Relaxed surfaces of Ag2SiTe2Se (Cmc21)

Miller indices refer to the conventional cell with roughly a = 13.2 Å, b = 7.6 Å, c = 7.0 Å. A slab's termination, or an adsorbate's site, needn't be the most stable one. Unless it was free, the lattice is the bulk crystal's, which may come from another functional.

A (101) slab (16 Ag, 8 Se, 8 Si and 16 Te atoms), relaxed in r2SCAN+rVV10 with the first 18 atoms held:
48
Lattice="7.4627 0 0 0 14.736 0 0 0 25.9998" pbc="T T F"
Ag 6.28 1.699 11.474
Se 6.413 6.866 11.524
Ag 4.914 9.067 11.474
Se 4.781 14.234 11.524
Te 1.472 1.5 12.174
Te 2.259 8.868 12.174
Ag 2.548 4.062 12.72
Ag 1.183 11.43 12.72
Te 5.204 3.597 13.28
Te 5.99 10.965 13.28
Si 6.38 5.726 13.687
Si 4.814 13.094 13.687
Ag 1.183 0.096 14.514
Ag 2.548 7.464 14.514
Se 1.05 5.264 14.564
Se 2.681 12.632 14.564
Te 5.204 7.265 15.214
Te 5.99 14.633 15.214
Te 4.864 7.199 6.823
Te 6.33 14.567 6.823
Si 5.165 1.3 8.305
Si 6.029 8.668 8.305
Se 2.883 0.933 8.529
Se 0.848 8.301 8.529
Te 5.912 3.443 9.145
Te 5.282 10.811 9.145
Ag 1.131 2.911 9.444
Ag 2.6 10.279 9.444
Ag 4.64 6.822 9.504
Ag 6.554 14.19 9.504
Te 2.459 5.279 10.226
Te 1.272 12.647 10.226
Si 1.078 7.307 10.638
Si 2.653 14.675 10.638
Ag 5.295 2.595 15.832
Ag 5.899 9.963 15.832
Te 2.527 2.145 15.993
Te 1.204 9.513 15.993
Si 1.13 4.056 16.804
Si 2.601 11.425 16.804
Ag 4.858 5.276 17.057
Ag 6.336 12.644 17.057
Ag 1.634 0.189 17.474
Ag 2.098 7.557 17.474
Se 6.664 3.517 17.776
Se 4.53 10.885 17.776
Te 2.538 5.208 18.521
Te 1.193 12.576 18.521
